Relaxed structures: Cmcm YSi(001) on P63/mmc Ru(10-10)

2 cells of YSi(001) on 4 of Ru(10-10), with [100] along [0001]; the film is strained by +2.6% and −0.2% in the plane and −0.1% along its normal. The learned potential PET-MAD placed the film on the substrate, for up to three pairs of terminations. DFT then relaxed up to 6 Å on each side of the interface, with the rest of the substrate held and the rest of the film rigid, and the same atoms of each slab alone.

The interface (40 Ru, 12 Si and 12 Y atoms), relaxed in r2SCAN+rVV10:
64
Lattice="0 4.2669 0 -10.7966 0 0 0 0 34.56" pbc="T T F"
Ru -8.097 3.196 6.609
Ru -5.397 3.196 6.609
Ru -2.698 3.196 6.609
Ru 0.001 3.196 6.609
Ru -9.445 1.063 7.27
Ru -6.746 1.063 7.27
Ru -4.047 1.063 7.27
Ru -1.348 1.063 7.27
Ru -9.448 3.199 8.794
Ru -6.749 3.199 8.794
Ru -4.05 3.199 8.794
Ru -1.35 3.199 8.794
Ru -8.098 1.065 9.563
Ru -5.399 1.065 9.563
Ru -2.699 1.065 9.563
Ru 0 1.065 9.563
Ru -8.098 3.2 11.148
Ru -5.399 3.2 11.148
Ru -2.7 3.2 11.148
Ru -0.001 3.2 11.148
Ru -9.454 1.075 11.911
Ru -6.742 1.07 11.899
Ru -4.056 1.057 11.911
Ru -1.343 1.062 11.899
Ru -9.456 3.226 13.505
Ru -6.737 3.216 13.484
Ru -4.057 3.173 13.505
Ru -1.339 3.183 13.484
Ru -2.68 1.048 14.196
Ru -8.078 1.084 14.196
Ru -5.413 1.066 14.258
Ru -0.014 1.066 14.258
Ru -8.067 3.239 15.701
Ru -2.669 3.159 15.701
Ru -5.408 3.172 15.863
Ru -0.01 3.227 15.863
Ru -4.05 0.959 16.468
Ru -9.448 1.173 16.468
Ru -1.377 1.008 16.602
Ru -6.775 1.124 16.602
Si -5.456 0.041 18.263
Si -0.057 2.089 18.263
Y -3.102 2.477 18.422
Y -8.5 3.92 18.422
Si -4.049 0.142 20.342
Si -9.447 1.988 20.343
Y -6.29 2.13 20.256
Y -0.891 4.266 20.256
Si -5.639 0.009 22.23
Si -0.24 2.119 22.23
Y -3.285 2.182 22.24
Y -8.683 4.216 22.24
Si -4.014 0.001 24.146
Si -9.412 2.134 24.146
Y -6.32 2.129 24.167
Y -0.922 4.263 24.167
Si -5.591 0 26.079
Y -3.264 2.132 26.106
Si -0.193 2.133 26.079
Y -8.662 4.266 26.106
Y -0.812 0 27.977
Si -9.568 2.132 28.013
Y -6.21 2.133 27.977
Si -4.169 4.266 28.013

The strained slab of Cmcm YSi(001) alone (12 Si and 12 Y atoms), relaxed in r2SCAN+rVV10:
24
Lattice="0 4.2669 0 -10.7966 0 0 0 0 23.04" pbc="T T F"
Y -3.41 2.131 6.708
Si -0.067 2.131 6.653
Y -8.808 4.264 6.708
Si -5.466 4.264 6.654
Si -9.465 2.131 8.61
Y -6.363 2.131 8.577
Si -4.067 4.264 8.61
Y -0.965 4.264 8.576
Y -3.31 2.131 10.538
Y -8.708 4.265 10.538
Si -0.262 2.13 10.564
Si -5.66 4.263 10.565
Si -4.026 0 12.46
Si -9.424 2.133 12.46
Y -6.332 2.128 12.481
Y -0.933 4.262 12.481
Y -3.275 2.131 14.42
Si -0.205 2.133 14.393
Y -8.674 4.265 14.42
Si -5.603 4.266 14.393
Si -9.579 2.132 16.327
Y -6.222 2.132 16.291
Si -4.181 4.265 16.327
Y -0.823 4.266 16.291
